Relaxed surfaces of Ga9As8N (P1)

Miller indices refer to the conventional cell with roughly a = 8.8 Å, b = 9.7 Å, c = 15.4 Å, alpha = 102.2°, beta = 93.1°, gamma = 111.5°. A slab's termination, or an adsorbate's site, needn't be the most stable one. Unless it was free, the lattice is the bulk crystal's, which may come from another functional.

A (10-2) slab (48 As, 54 Ga and 6 N atoms), relaxed in r2SCAN+rVV10 with the first 36 atoms held:
108
Lattice="9.5427 0 0 -0.0199 20.2819 0 0 0 23.9813" pbc="T T F"
Ga 3.048 14.735 10.614
As 8.883 12.735 10.827
As 5.635 8.169 10.945
As 2.463 10.488 10.923
Ga 6.468 12.8 10.927
As 5.5 15.037 10.932
Ga 0.206 17.151 10.949
Ga 3.243 1.371 11.047
Ga 0.101 3.576 11.022
As 8.792 5.867 11.022
Ga 3.239 8.164 10.985
Ga 0.052 10.447 11.032
As 2.649 17.14 10.997
Ga 6.261 19.09 11.004
As 5.665 1.208 11.057
Ga 6.378 5.877 11.062
As 8.716 19.317 11.061
As 2.493 3.646 11.172
As 2.398 13.825 12.81
Ga 6.419 9.313 12.924
Ga 3.212 11.55 12.941
As 5.633 11.605 12.885
Ga -0.007 13.87 12.894
As 8.716 16.173 12.91
Ga 6.258 16.367 12.88
N 5.718 18.298 12.855
As 2.488 0.206 13.025
As 8.983 2.397 13.041
Ga 6.551 2.451 12.978
As 5.598 4.67 13.036
As 2.48 6.918 12.979
Ga 0.075 7.006 12.976
As 8.824 9.28 13.003
Ga 3.693 18.319 12.976
Ga 9.541 0.005 13.173
Ga 3.17 4.565 13.367
As 8.854 6.045 6.731
As 5.638 8.334 6.731
As 2.586 3.78 6.835
As 2.433 10.82 6.772
As 5.715 1.17 6.898
As 5.799 15.055 6.944
As 2.807 17.146 6.921
As 8.728 19.429 6.915
Ga 0.263 3.94 7.422
Ga 6.553 6.196 7.433
Ga 3.35 8.635 7.434
Ga 3.439 1.638 7.5
Ga 0.165 11.004 7.547
Ga 0.486 17.514 7.51
N 8.95 12.716 7.551
Ga 7.114 13.108 7.642
Ga 3.458 14.941 7.705
Ga 6.481 19.362 7.884
Ga 0.378 13.79 8.834
Ga 9.494 7.005 8.915
Ga 6.303 9.33 8.891
As 5.601 11.673 8.921
Ga 3.126 11.883 8.894
Ga 0.051 0.123 9.018
Ga 6.397 2.32 8.969
As 8.836 2.438 9.024
Ga 3.208 4.735 9.036
As 2.385 7.049 8.991
As 8.73 9.334 9
N 2.427 13.795 8.957
As 8.889 16.017 8.97
Ga 6.364 16.3 9.019
Ga 3.652 18.188 9.022
As 2.514 0.108 9.074
As 5.63 4.67 9.056
N 5.679 18.208 9.256
Ga 6.59 19.236 14.53
N 8.689 19.351 14.704
As 5.589 1.242 14.834
As 5.6 15.029 14.846
As 2.437 17.263 14.829
N 2.461 3.533 14.934
As 5.681 8.08 14.942
As 8.813 12.715 14.923
Ga 3.171 14.951 14.903
Ga 9.471 17.494 14.856
Ga 3.101 1.587 14.983
Ga 0.419 3.506 15.031
As 8.896 5.749 14.974
Ga 3.242 8.017 15.042
As 2.481 10.351 14.955
Ga 6.389 12.707 14.95
Ga 6.443 5.733 15.078
Ga 0.053 10.401 15.068
Ga 9.524 0.219 16.089
Ga 3.291 4.696 16.283
Ga 3.547 18.732 16.346
Ga 6.699 2.684 16.374
Ga 0.324 14.264 16.43
Ga 0.3 7.295 16.534
Ga 6.682 9.604 16.519
Ga 3.489 11.877 16.505
Ga 6.686 16.423 16.454
As 5.901 18.622 16.847
As 2.267 0.361 16.975
As 8.973 2.371 17.023
As 5.56 4.648 17.123
As 2.575 6.862 17.13
As 2.599 14.016 17.117
As 9.002 16.431 17.054
As 8.965 9.417 17.245
As 5.788 11.754 17.153

A (10-2) slab (48 As, 54 Ga and 6 N atoms), relaxed in r2SCAN+rVV10 with the first 36 atoms held:
108
Lattice="9.5427 0 0 -0.0199 20.2819 0 0 0 24.454" pbc="T T F"
As 5.581 8.206 11.087
N 8.901 12.68 11.133
Ga 0.059 3.695 11.201
Ga 6.395 5.931 11.219
As 8.816 5.986 11.162
Ga 3.176 8.251 11.171
As 2.356 10.555 11.187
Ga 9.441 10.748 11.157
As 5.663 1.299 11.256
Ga 3.258 1.387 11.253
As 2.464 3.661 11.28
Ga 6.876 12.7 11.253
As 5.652 14.869 11.302
Ga 0.172 17.114 11.255
As 2.603 17.06 11.318
As 8.761 19.334 11.313
Ga 3.162 14.668 11.45
Ga 6.333 19.228 11.644
Ga 0.253 13.656 12.81
As 2.411 7.05 13.135
Ga 6.357 9.377 13.084
As 8.771 9.421 13.12
As 5.602 11.684 13.091
Ga 3.116 11.888 13.088
N 2.35 13.756 13.052
As 8.846 15.95 13.144
Ga 0.138 0.18 13.244
As 2.573 0.158 13.204
Ga 6.439 2.429 13.221
As 8.861 2.467 13.157
As 5.659 4.73 13.195
Ga -0.002 7.096 13.162
Ga 6.358 16.318 13.174
Ga 3.653 18.236 13.201
Ga 3.255 4.788 13.273
N 5.678 18.239 13.299
As 8.714 6.222 6.939
As 5.658 1.464 6.989
As 2.464 3.818 6.996
As 2.684 10.674 6.973
As 5.928 14.99 7
As 2.631 17.232 6.983
As 8.887 19.448 7.022
Ga 0.129 4.068 7.598
Ga 3.346 1.664 7.678
Ga 6.419 6.502 7.724
N 5.521 8.157 7.669
Ga 3.675 8.52 7.685
Ga 0.328 10.985 7.729
Ga 7.059 12.951 7.747
Ga 3.584 15.129 7.691
Ga 0.321 17.335 7.691
Ga 6.605 19.673 7.76
N 8.903 12.597 7.86
Ga 6.362 9.256 9.004
Ga 6.367 2.444 9.137
Ga 0.015 7.102 9.085
Ga 9.502 0.169 9.203
As 8.781 2.513 9.214
Ga 3.162 4.74 9.187
As 5.575 4.768 9.216
As 2.426 7.063 9.159
As 8.775 9.388 9.169
Ga 3.342 11.554 9.177
Ga 6.382 15.973 9.227
Ga 3.244 18.146 9.196
As 2.392 0.161 9.308
As 5.782 11.584 9.26
As 2.418 13.754 9.334
As 8.824 15.893 9.325
Ga 9.518 13.548 9.406
As 5.642 18.262 9.459
Ga 2.987 14.652 14.764
As 8.852 12.697 14.898
As 5.451 14.922 14.996
As 2.503 17.025 15.028
Ga 6.272 19.141 15.017
As 5.642 8.179 15.108
As 2.464 10.515 15.051
Ga 6.435 12.712 15.125
As 5.657 1.225 15.185
Ga 0.044 3.573 15.237
As 2.466 3.599 15.25
As 8.822 5.902 15.174
Ga 3.224 8.189 15.158
Ga 0.036 10.421 15.23
Ga 0.08 17.058 15.196
As 8.724 19.291 15.157
Ga 3.246 1.288 15.28
Ga 6.401 5.86 15.259
Ga 6.41 16.499 16.537
N 5.561 18.161 16.489
Ga 0.138 14.147 16.622
Ga 3.715 18.402 16.581
Ga 6.645 9.675 16.703
Ga 3.465 11.932 16.697
Ga 0.352 0.39 16.774
Ga 6.723 2.695 16.777
Ga 3.517 5.108 16.798
Ga 0.32 7.387 16.757
As 2.483 14.07 17.143
As 5.786 11.828 17.349
As 2.683 0.154 17.411
As 9.026 2.554 17.432
As 5.815 4.844 17.439
As 2.629 7.272 17.388
As 8.937 9.503 17.419
As 8.697 16.224 17.353

A (100) slab (48 As, 54 Ga and 6 N atoms), relaxed in r2SCAN+rVV10 with the first 48 atoms held:
108
Lattice="9.5427 0 0 -3.1965 14.7717 0 0 0 29.5688" pbc="T T F"
Ga 3.212 7.253 11.352
As 5.633 7.331 11.361
As 2.476 4.955 11.613
Ga 0.072 4.929 11.706
Ga 6.461 2.712 11.89
As 8.853 2.636 12.037
As 5.8 0.394 12.194
Ga 3.368 0.476 12.198
Ga 3.048 11.044 12.445
As -0.697 13.042 12.434
Ga 6.358 13.244 12.744
As 5.5 10.977 12.879
As 2.398 8.75 13.07
Ga -0.007 8.711 13.157
As -0.772 6.423 13.41
Ga 6.358 6.43 13.463
Ga 3.195 4.089 13.734
As 5.609 4.115 13.702
As 2.415 1.789 13.988
Ga -0.013 1.463 14.108
N 5.678 14.321 14.339
Ga 3.653 14.397 14.277
As 2.649 12.214 14.581
Ga 0.206 12.258 14.561
As -0.827 10.109 14.988
Ga 6.258 10.251 15.123
Ga 3.174 7.888 15.219
As 5.588 7.886 15.276
Ga 0.056 5.55 15.495
As 2.452 5.584 15.475
As 8.839 3.211 15.731
Ga 6.435 3.266 15.798
As 5.749 0.972 16.02
Ga 3.314 0.953 16.062
Ga 6.261 13.402 16.127
As -0.827 13.495 16.342
N 5.718 11.453 16.635
Ga 3.693 11.37 16.725
As 2.419 9.295 17.047
Ga -0.067 9.422 17.206
Ga 6.412 6.91 17.329
As -0.72 7.022 17.295
As 5.641 4.638 17.613
Ga 3.236 4.721 17.591
Ga 0.073 2.349 17.827
As 2.495 2.423 17.818
As 8.842 0.057 18.057
Ga 6.419 0.165 18.18
As -0.729 9.043 6.944
As 2.349 11.538 6.974
As 5.734 6.588 7.147
As 2.548 4.372 7.411
Ga 6.557 8.76 7.647
As 8.933 1.982 7.726
Ga 0.146 11.16 7.656
Ga 3.454 6.56 7.858
As 2.526 14.244 8.019
Ga 0.26 4.18 8.107
Ga 6.606 1.829 8.458
Ga 0.271 14.24 8.818
As 5.558 10.515 8.962
N -0.58 12.475 8.975
Ga 0.062 8.092 9.087
Ga 3.014 10.698 9.105
As 2.482 8.264 9.252
Ga -2.488 12.38 9.274
Ga 6.376 5.944 9.45
As -0.737 5.83 9.539
Ga 3.238 3.61 9.655
As 5.656 3.647 9.776
Ga 0.005 1.408 10.028
As 2.466 1.291 10.052
Ga 3.118 13.585 10.344
As 5.618 13.895 10.503
Ga 0.354 11.71 10.689
N 2.371 11.751 10.722
As -0.662 9.509 10.967
Ga 6.453 9.622 11.105
Ga 6.666 10.69 18.355
Ga -0.014 12.415 18.373
As 2.482 12.643 18.41
N -0.84 10.608 18.619
As 5.639 8.492 18.998
Ga 3.196 8.46 19.186
As 2.451 6.127 19.426
Ga 0.012 6.165 19.476
As -0.7 3.804 19.68
Ga 6.422 3.867 19.819
Ga 3.226 1.593 19.986
As 5.642 1.571 20.016
As -0.664 14.028 20.164
As 5.583 11.831 20.31
Ga 6.431 14.123 20.266
Ga -0.115 9.773 20.385
Ga 3.076 11.822 20.664
Ga 6.589 7.179 20.783
As 2.263 9.616 21.089
Ga 3.43 4.793 21.166
As -0.694 7.583 21.347
Ga 0.242 2.498 21.464
Ga 6.599 0.057 21.62
As 5.72 5.167 21.792
Ga 0.665 12.984 21.882
N 2.507 13.221 21.86
Ga -2.335 11.558 21.954
As 2.557 2.725 22.082
As 8.882 0.416 22.347
As -0.3 10.965 22.807

A (001) slab (48 As, 54 Ga and 6 N atoms), relaxed in r2SCAN+rVV10 with the first 44 atoms held:
108
Lattice="9.5427 0 0 -3.1766 16.2075 0 0 0 28.5778" pbc="T T F"
Ga 3.084 4.533 11.45
Ga 6.267 12.637 11.45
As 5.539 4.334 11.573
As -0.821 12.438 11.573
N 2.502 6.436 12.1
N 5.685 14.539 12.1
Ga 0.477 6.508 12.165
Ga 3.66 14.611 12.165
As 5.787 0.577 12.624
As -0.573 8.68 12.624
Ga 3.355 0.585 12.706
Ga 6.538 8.688 12.706
As 2.468 2.83 13.142
As 5.651 10.934 13.142
Ga 0.046 2.724 13.266
Ga 3.229 10.828 13.266
Ga 6.484 4.934 13.739
Ga 0.124 13.038 13.739
As -0.624 4.979 13.751
As 2.559 13.082 13.751
Ga 3.156 6.942 13.959
Ga 6.339 15.046 13.959
As 5.585 7.108 14.265
As -0.775 15.211 14.265
As 8.84 1.058 14.819
As 2.48 9.161 14.819
Ga 6.448 1.214 14.873
Ga 0.088 9.318 14.873
Ga 3.243 3.391 15.376
As 5.664 3.411 15.448
As -0.695 11.514 15.448
Ga 6.426 11.495 15.376
As 2.466 5.59 15.924
As 5.649 13.694 15.924
Ga 0.062 5.531 15.989
Ga 3.245 13.635 15.989
As -0.764 7.729 16.524
Ga 6.364 7.693 16.503
Ga 0.005 15.797 16.503
As 2.419 15.833 16.524
Ga 0.058 1.718 17.04
Ga 3.241 9.822 17.04
As 2.462 1.814 17.052
As 5.646 9.918 17.052
As 2.963 1.922 6.799
As -0.517 3.18 7.252
Ga 0.76 1.197 7.549
As 2.533 10.274 7.537
As 5.463 4.905 7.71
As -0.578 13.183 7.673
Ga 6.783 2.926 8.112
Ga 0.291 11.016 8.18
As 2.305 7.892 8.273
Ga 4.244 0.708 8.436
Ga 3.405 3.783 8.355
As 5.75 15.411 8.388
Ga 6.717 13.15 8.521
Ga 3.234 15.755 8.511
Ga 0.046 7.96 9.032
N 6.031 1.479 9.129
N -0.817 9.737 9.234
Ga 3.702 11.544 9.433
Ga 0.471 3.784 9.464
Ga 6.79 10.026 9.574
N 5.823 11.769 9.61
N 2.298 4.16 9.776
Ga 6.371 5.795 9.833
As -0.707 5.913 10.03
As 2.813 13.788 9.997
Ga 0.3 13.893 9.965
As -0.522 16.142 10.428
As 5.603 8.073 10.462
Ga 3.042 7.832 10.71
Ga -3.078 15.921 10.754
Ga 6.48 2.125 10.904
As 8.939 2.102 11.045
Ga 0.078 10.302 11.017
As 2.525 10.184 11.126
As 8.765 3.922 17.624
Ga 0.127 12.117 17.632
As 2.516 12.056 17.69
Ga 6.339 3.828 17.756
As 5.601 6.113 18.172
Ga 6.33 14.107 18.234
As -0.783 14.273 18.234
Ga 3.188 6.063 18.252
As 8.613 0.157 18.63
As 2.405 8.314 18.749
Ga -0.026 8.227 18.797
Ga 6.122 0.29 18.872
As -0.879 10.5 19.185
Ga 3.286 2.519 19.287
Ga 6.181 10.592 19.401
Ga 0.263 4.95 19.535
As 5.687 2.514 19.657
Ga 3.285 12.799 19.917
As 2.536 4.67 20.141
Ga 6.592 7.154 20.076
As 5.704 12.817 20.164
Ga 0.267 15.257 20.171
Ga 0.628 0.627 20.267
As -0.664 6.833 20.711
Ga 3.451 9.286 20.677
As 2.529 14.952 20.761
Ga 0.669 10.906 20.854
As 2.595 1.012 21.329
As 5.73 9.027 21.287
As 2.646 11.224 21.922

A (1-11) slab (48 As, 54 Ga and 6 N atoms), relaxed in r2SCAN+rVV10 with the first 40 atoms held:
108
Lattice="10.3012 0 0 2.2305 15.9218 0 0 0 27.4325" pbc="T T F"
As 5.21 7.96 11.183
Ga 5.205 0.558 11.333
As 7.529 14.053 11.279
Ga 9.886 13.428 11.57
As 7.39 4.616 11.756
Ga 7.404 7.042 11.757
As 9.752 11.021 11.806
As 9.606 1.353 12.145
Ga 1.861 10.317 12.116
Ga 9.623 3.824 12.177
Ga 1.513 0.553 12.613
As 1.562 7.926 12.592
As 3.707 14.045 12.604
As 3.754 4.717 13.037
Ga 3.811 7.157 12.984
Ga 6.021 13.372 13.063
As 5.921 10.993 13.152
As 5.929 1.419 13.503
Ga 5.94 3.864 13.533
Ga 8.223 10.303 13.572
Ga 8.167 0.648 13.94
As 8.163 7.906 13.915
As 10.41 14.166 13.861
As 10.377 4.774 14.307
Ga 10.437 7.253 14.525
As 2.315 10.962 14.48
Ga 2.295 13.378 14.462
As 2.272 1.462 14.735
Ga 2.262 3.889 14.755
As 4.437 7.952 15.203
Ga 4.603 10.373 15.202
Ga 4.466 0.637 15.259
As 6.676 14.118 15.266
Ga 8.941 13.384 15.64
As 6.71 4.8 15.662
Ga 6.735 7.258 15.817
As 8.83 10.954 15.803
Ga 8.928 3.912 16.034
As 8.932 1.497 16.061
Ga 11.053 9.965 16.161
As 3.634 0.954 6.653
As 5.947 7.959 7.114
As 3.889 11.633 7.286
As 8.027 4.44 7.53
As 8.187 13.731 7.456
Ga 4.014 2.96 7.71
Ga 5.539 0.095 7.921
As 10.134 0.993 8.025
Ga 5.743 10.213 8.038
As 10.407 10.913 8.05
Ga 7.773 6.784 8.177
As 2.211 7.925 8.441
Ga 2.089 0.296 8.578
Ga 9.918 3.376 8.613
Ga 10.205 13.169 8.691
As 4.362 13.601 8.779
Ga 4.442 7.23 8.944
Ga 2.381 10.344 8.936
As 4.535 4.655 9.204
Ga 6.678 12.934 9.301
Ga 6.815 3.717 9.539
As 6.796 1.234 9.627
N 6.637 10.962 9.599
Ga 8.602 10.324 9.744
Ga 9.027 0.106 10.03
As 8.879 7.875 9.998
N 11.207 13.993 10.184
Ga 11.214 7.136 10.328
As 0.779 4.631 10.353
Ga 2.77 13.064 10.556
N 3.052 11.05 10.728
As 2.949 1.264 10.776
Ga 2.973 3.736 10.903
Ga 5.049 10.449 10.944
N 10.972 7.966 16.336
Ga 0.892 0.736 16.605
As 3.107 14.185 16.602
Ga 2.583 7.316 16.71
As 2.951 4.874 16.842
N 5.294 10.99 17.012
Ga 5.288 13.08 17.067
As 5.152 1.622 17.418
Ga 5.202 4.119 17.464
N 7.46 8.062 17.477
Ga 7.19 10.14 17.478
Ga 9.488 7.466 17.758
As 9.673 14.302 17.79
Ga 7.415 0.825 17.899
As 9.635 4.977 18.074
Ga 3.873 10.295 18.14
As 1.624 11.164 18.209
Ga 11.926 13.638 18.469
Ga 6.208 7.134 18.645
Ga 3.512 0.385 18.704
Ga 1.602 4.23 18.735
As 1.493 1.718 18.892
As 3.882 8.017 18.884
Ga 7.939 13.21 19.044
Ga 7.976 3.874 19.414
As 5.699 13.987 19.375
Ga 10.218 10.096 19.535
As 5.89 5.012 19.693
As 7.93 10.889 19.719
Ga 1.944 6.555 19.771
Ga 9.985 0.458 20.06
As 10.153 7.819 20.126
As 7.881 1.616 20.195
As 2.308 14.177 20.674
